Relaxed structures: Fm-3m KCl(110) on Imma Zn2SnO4(010) [spinel (110)]

2 cells of KCl(110) on 1 of Zn2SnO4(010), with [001] along [100]; the film is strained by −1.9% and −4.1% in the plane and +1.9% along its normal. The learned potential PET-MAD placed the film on the substrate, for up to three pairs of terminations. DFT then relaxed up to 6 Å on each side of the interface, with the rest of the substrate held and the rest of the film rigid, and the same atoms of each slab alone.

The interface (18 Cl, 18 K, 64 O, 16 Sn and 32 Zn atoms), relaxed in r2SCAN+rVV10:
148
Lattice="5.9844 0 0 0 8.6596 0 0 0 57.6" pbc="T T F"
O 1.538 4.571 6.953
O 4.448 4.571 6.951
O 1.453 8.418 6.951
O 4.529 8.416 6.953
Zn 1.496 6.496 7.19
Zn 4.489 6.494 7.188
Zn 2.992 0.754 7.382
Zn 0.001 3.574 7.383
Sn 0 0.033 8.343
Sn 2.994 4.294 8.343
O 5.983 2.065 8.528
O 2.991 2.263 8.529
O 2.993 6.356 8.501
O 0.001 6.633 8.502
O 1.391 0.06 9.99
O 4.593 0.06 9.989
Zn 1.496 2.165 10.043
Zn 4.488 2.165 10.043
O 1.601 4.268 9.989
O 4.385 4.269 9.991
Zn 0 5.482 10.077
Zn 2.993 7.506 10.076
Sn 0 0 11.549
O 5.983 2.042 11.469
O 2.991 2.287 11.47
Sn 2.992 4.33 11.549
O 2.992 6.368 11.654
O 0 6.622 11.654
Zn 2.992 1.222 13.108
Zn 0 3.108 13.108
O 1.593 4.335 13.108
O 4.391 4.335 13.108
Zn 1.496 6.495 13.108
Zn 4.488 6.495 13.108
O 1.399 8.654 13.108
O 4.585 8.654 13.108
O 2.992 6.368 14.561
O 0 6.622 14.561
Sn 0 0 14.667
Sn 2.992 4.33 14.667
O 0 2.038 14.772
O 2.992 2.292 14.772
O 1.399 0.006 16.226
O 4.585 0.006 16.226
Zn 1.496 2.165 16.226
Zn 4.488 2.165 16.226
O 1.593 4.324 16.226
O 4.391 4.324 16.226
Zn 0 5.552 16.226
Zn 2.992 7.438 16.226
O 0 2.038 17.679
O 2.992 2.292 17.679
Sn 0 0 17.785
Sn 2.992 4.33 17.785
O 2.992 6.368 17.89
O 0 6.622 17.89
Zn 2.992 1.222 19.344
Zn 0 3.108 19.344
O 1.593 4.335 19.344
O 4.391 4.335 19.344
Zn 1.496 6.495 19.344
Zn 4.488 6.495 19.344
O 1.399 8.654 19.344
O 4.585 8.654 19.344
O 2.992 6.368 20.797
O 0 6.622 20.797
Sn 0 0 20.903
Sn 2.992 4.33 20.903
O 0 2.038 21.008
O 2.992 2.292 21.008
O 1.399 0.006 22.462
O 4.585 0.006 22.462
Zn 1.496 2.165 22.462
Zn 4.488 2.165 22.462
O 1.593 4.324 22.462
O 4.391 4.324 22.462
Zn 0 5.552 22.462
Zn 2.992 7.438 22.462
O 0 2.038 23.915
O 2.992 2.292 23.915
Sn 0 0 24.021
Sn 2.992 4.33 24.021
O 2.992 6.368 24.126
O 0 6.622 24.126
O 1.397 0.019 25.576
O 4.582 0.015 25.571
Zn 2.99 1.24 25.597
Zn 0.004 3.09 25.594
O 1.595 4.315 25.575
O 4.395 4.314 25.569
Zn 1.502 6.5 25.57
Zn 4.488 6.494 25.577
O 2.994 6.318 27.002
O 0.004 6.672 26.979
Sn 5.975 0.053 27.118
Sn 3.002 4.273 27.116
O 0.008 2.07 27.305
O 2.998 2.258 27.302
O 4.506 4.362 28.62
Zn 0.118 5.582 28.593
Zn 2.909 7.385 28.646
O 4.475 8.657 28.639
O 1.656 4.352 28.702
O 1.345 8.592 28.698
Zn 1.524 2.169 28.842
Zn 4.532 2.182 28.818
O 0.08 1.722 30.238
O 3.063 2.61 30.209
Sn 3.209 4.59 30.163
Sn 5.806 8.416 30.158
O 5.82 6.494 30.289
O 2.799 6.462 30.375
K 2.096 1.379 32.228
K 0.942 5.677 32.434
Cl 3.982 4.489 32.641
Cl 5.03 8.651 32.624
K 4.555 2.457 34.926
Cl 1.531 2.704 34.911
K 4.405 6.797 34.996
Cl 1.447 7.015 35.058
Cl 4.47 0.381 37.181
K 1.479 0.494 37.182
Cl 4.507 4.666 37.176
K 1.513 4.771 37.189
Cl 1.502 2.581 39.441
K 4.494 2.581 39.441
Cl 1.502 6.911 39.441
K 4.494 6.911 39.441
K 1.502 0.416 41.69
Cl 4.494 0.416 41.69
K 1.502 4.746 41.69
Cl 4.494 4.746 41.69
Cl 1.502 2.581 43.939
K 4.494 2.581 43.939
Cl 1.502 6.911 43.939
K 4.494 6.911 43.939
K 1.502 0.416 46.188
Cl 4.494 0.416 46.188
K 1.502 4.746 46.188
Cl 4.494 4.746 46.188
Cl 1.507 2.581 48.453
K 4.497 2.583 48.461
Cl 1.507 6.91 48.453
K 4.497 6.913 48.461
K 1.5 0.411 50.602
K 1.5 4.741 50.602
Cl 4.493 0.419 50.657
Cl 4.493 4.749 50.657

The strained slab of Fm-3m KCl(110) alone (18 Cl and 18 K atoms), relaxed in r2SCAN+rVV10:
36
Lattice="5.9844 0 0 0 8.6596 0 0 0 32" pbc="T T F"
Cl 4.5 0.419 7.033
Cl 4.492 4.75 7.037
K 1.506 0.411 7.109
K 1.5 4.741 7.112
K 4.497 2.582 9.226
K 4.498 6.914 9.224
Cl 1.504 2.58 9.267
Cl 1.505 6.913 9.266
K 1.508 0.415 11.525
Cl 4.5 0.418 11.503
K 1.51 4.744 11.524
Cl 4.501 4.748 11.504
Cl 1.511 2.583 13.751
K 4.503 2.583 13.751
Cl 1.511 6.913 13.751
K 4.503 6.913 13.751
K 1.511 0.418 16
Cl 4.503 0.418 16
K 1.511 4.748 16
Cl 4.503 4.748 16
Cl 1.511 2.583 18.249
K 4.503 2.583 18.249
Cl 1.511 6.913 18.249
K 4.503 6.913 18.249
K 1.511 0.418 20.498
Cl 4.503 0.418 20.498
K 1.511 4.748 20.498
Cl 4.503 4.748 20.498
Cl 1.517 2.583 22.762
K 4.506 2.585 22.771
Cl 1.517 6.912 22.762
K 4.506 6.915 22.771
K 1.509 0.413 24.913
K 1.509 4.743 24.913
Cl 4.502 0.421 24.967
Cl 4.502 4.751 24.967

The interface (18 Cl, 18 K, 64 O, 16 Sn and 32 Zn atoms), relaxed in r2SCAN+rVV10:
148
Lattice="5.9844 0 0 0 8.6596 0 0 0 57.6" pbc="T T F"
O 0.005 2.157 7.024
O 2.995 2.173 7.02
O 2.994 6.004 7.114
O 0.005 6.984 7.117
Sn 0.003 0.271 7.261
Sn 2.993 4.059 7.26
Zn 1.502 6.497 8.5
Zn 4.493 6.492 8.498
O 1.439 0.024 8.738
O 4.549 0.022 8.735
O 1.557 4.306 8.735
O 4.429 4.306 8.736
Zn 2.995 1.258 8.753
Zn 0.001 3.07 8.756
O 2.991 6.412 10.052
O 5.983 6.577 10.052
Sn 2.993 4.396 10.276
Sn 0 8.593 10.276
O 0 1.984 10.391
O 2.993 2.345 10.388
Zn 1.499 2.163 11.806
Zn 4.491 2.166 11.807
O 1.59 4.351 11.817
O 4.395 4.352 11.817
Zn 0.001 5.582 11.776
Zn 2.993 7.408 11.776
O 1.402 8.638 11.816
O 4.583 8.639 11.816
O 0 2.038 13.259
O 2.992 2.292 13.259
Sn 0 0 13.364
Sn 2.992 4.33 13.364
O 2.992 6.368 13.47
O 0 6.622 13.47
Zn 2.992 1.222 14.923
Zn 0 3.108 14.923
O 1.593 4.335 14.923
O 4.391 4.335 14.923
Zn 1.496 6.495 14.923
Zn 4.488 6.495 14.923
O 1.399 8.654 14.923
O 4.585 8.654 14.923
O 2.992 6.368 16.377
O 0 6.622 16.377
Sn 0 0 16.482
Sn 2.992 4.33 16.482
O 0 2.038 16.588
O 2.992 2.292 16.588
O 1.399 0.006 18.041
O 4.585 0.006 18.041
Zn 1.496 2.165 18.041
Zn 4.488 2.165 18.041
O 1.593 4.324 18.041
O 4.391 4.324 18.041
Zn 0 5.552 18.041
Zn 2.992 7.438 18.041
O 0 2.038 19.495
O 2.992 2.292 19.495
Sn 0 0 19.6
Sn 2.992 4.33 19.6
O 2.992 6.368 19.706
O 0 6.622 19.706
Zn 2.992 1.222 21.159
Zn 0 3.108 21.159
O 1.593 4.335 21.159
O 4.391 4.335 21.159
Zn 1.496 6.495 21.159
Zn 4.488 6.495 21.159
O 1.399 8.654 21.159
O 4.585 8.654 21.159
O 2.992 6.368 22.613
O 0 6.622 22.613
Sn 0 0 22.718
Sn 2.992 4.33 22.718
O 0 2.038 22.824
O 2.992 2.292 22.824
O 1.399 0.006 24.277
O 4.585 0.006 24.277
Zn 1.496 2.165 24.277
Zn 4.488 2.165 24.277
O 1.593 4.324 24.277
O 4.391 4.324 24.277
Zn 0 5.552 24.277
Zn 2.992 7.438 24.277
O 0 2.029 25.712
O 2.992 2.296 25.71
Sn 0 8.651 25.836
Sn 2.992 4.326 25.857
O 2.992 6.367 25.926
O 0 6.616 25.922
Zn 2.992 1.15 27.299
Zn 0 3.141 27.316
O 1.599 4.375 27.416
O 4.387 4.376 27.415
Zn 1.515 6.505 27.352
Zn 4.47 6.505 27.351
O 1.39 8.615 27.384
O 4.594 8.615 27.383
O 0 6.609 28.805
O 5.984 2.034 28.939
O 2.993 2.295 28.881
O 2.992 6.376 28.884
Sn -0.001 8.639 29.002
Sn 2.993 4.358 29.069
Zn 0.001 5.014 29.782
Zn 1.569 2.091 30.229
Zn 4.414 2.091 30.234
Zn 2.992 7.705 30.319
O 1.418 0.158 30.436
O 4.566 0.157 30.435
O 1.5 4.076 30.424
O 4.487 4.077 30.424
K 0 7.63 32.439
Cl 3 2.275 32.548
Cl 2.992 6.768 32.524
K 0.009 3.286 32.712
Cl 0.006 0.859 34.849
K 2.998 4.781 34.791
K 2.998 0.395 34.85
Cl 0.006 5.239 34.898
Cl 2.998 2.734 37.082
K 0.006 2.904 37.123
Cl 3.001 7.042 37.119
K 0.009 7.253 37.136
Cl 0.008 0.66 39.371
K 3.001 0.66 39.371
Cl 0.008 4.99 39.371
K 3.001 4.99 39.371
K 0.008 2.825 41.62
Cl 3.001 2.825 41.62
K 0.008 7.155 41.62
Cl 3.001 7.155 41.62
Cl 0.008 0.66 43.869
K 3.001 0.66 43.869
Cl 0.008 4.99 43.869
K 3.001 4.99 43.869
K 0.008 2.825 46.118
Cl 3.001 2.825 46.118
K 0.008 7.155 46.118
Cl 3.001 7.155 46.118
Cl 0.014 0.66 48.383
K 3.003 0.663 48.391
Cl 0.014 4.99 48.383
K 3.003 4.993 48.391
K 0.006 2.821 50.533
K 0.006 7.151 50.533
Cl 3 2.829 50.587
Cl 3 7.159 50.587
